Relaxed surfaces of LaO2Na (R-3m)

Miller indices refer to the conventional cell with roughly a = 3.9 Å, c = 26.7 Å. A slab's termination, or an adsorbate's site, needn't be the most stable one. Unless it was free, the lattice is the bulk crystal's, which may come from another functional.

A (0001) slab (4 La, 4 Na and 8 O atoms), relaxed in r2SCAN:
16
Lattice="3.9271 0 0 -1.9635 3.401 0 0 0 32.6198" pbc="T T F"
Na 0 0 7.826
O 0 2.267 8.597
La 1.964 1.134 10.108
O 0 0 10.766
O 1.964 1.134 12.565
La 0 0 13.224
O 0 2.267 14.737
Na 1.964 1.134 15.509
Na 0 2.267 17.111
O 1.964 1.134 17.882
La 0 0 19.396
O 0 2.267 20.054
O 0 0 21.854
La 0 2.267 22.512
O 1.964 1.134 24.022
Na 0 0 24.794

A (10-14) slab (8 La, 8 Na and 16 O atoms), relaxed in r2SCAN:
32
Lattice="3.9271 0 0 0 10.3378 0 0 0 26.6183" pbc="T T F"
Na 0 1.89 7.924
O 0 7.085 7.898
O 1.964 3.173 8.626
La 1.964 8.199 8.571
La 0 4.985 8.952
O 0 10.157 9.048
Na 1.964 0.987 9.627
O 1.964 6.035 9.673
Na 1.964 3.409 10.941
O 1.964 8.623 10.855
O 0 4.596 11.561
La 0 9.736 11.575
O 1.964 1.281 11.992
La 1.964 6.459 11.996
Na 0 2.453 12.634
O 0 7.538 12.693
O 0 10.154 13.925
Na 0 4.901 13.984
La 1.964 0.895 14.623
O 1.964 6.073 14.626
La 0 7.956 15.044
O 0 2.758 15.057
Na 1.964 3.945 15.678
O 1.964 9.069 15.763
O 1.964 1.319 16.945
Na 1.964 6.367 16.991
O 0 7.535 17.571
La 0 2.369 17.666
O 1.964 4.181 17.992
La 1.964 9.493 18.047
O 0 0.269 18.721
Na 0 5.464 18.695

A (11-23) slab (12 La, 12 Na and 24 O atoms), relaxed in r2SCAN:
48
Lattice="6.8019 0 0 -1.1337 9.4954 0 0 0 26.8356" pbc="T T F"
Na 1.253 7.261 6.872
Na 4.434 2.201 7.841
O 2.754 6.38 8.054
O 0.106 8.428 8.262
La 4.599 7.649 8.506
O 5.609 0.609 8.667
La 1.079 1.167 9.203
O 3.027 2.517 9.42
Na 3.422 4.776 9.529
O 5.606 6.047 9.941
La 1.16 7.198 10.171
O 3.407 8.015 10.408
O 2.223 0.052 10.777
La 4.5 0.845 10.862
O 0.019 2.1 11.198
Na -0.229 4.423 11.324
Na 2.171 3.073 11.474
O 2.215 5.363 11.707
La 4.543 6.835 12.11
O -0.002 7.461 12.253
O 4.522 9.241 12.669
La 1.148 0.328 12.897
O 3.368 1.848 13.148
Na 5.651 2.479 13.286
Na 3.419 4.174 13.55
O 5.701 4.805 13.687
La 1.119 6.325 13.939
O 3.414 6.907 14.167
O 1.136 8.688 14.582
La 3.392 9.314 14.725
O 0.052 1.29 15.129
Na 0.096 3.58 15.362
Na 2.496 2.23 15.512
O 2.248 4.553 15.638
La 4.569 5.808 15.973
O 0.045 6.601 16.058
O 4.528 8.133 16.427
La -0.026 8.95 16.665
O 3.464 0.606 16.895
Na 5.647 1.877 17.307
O 6.042 4.136 17.416
La 1.188 5.487 17.632
O 3.46 6.045 18.168
La 3.337 8.5 18.329
O 1.028 7.72 18.573
O 6.315 0.273 18.782
Na 4.635 4.452 18.995
Na -0.119 8.888 19.964
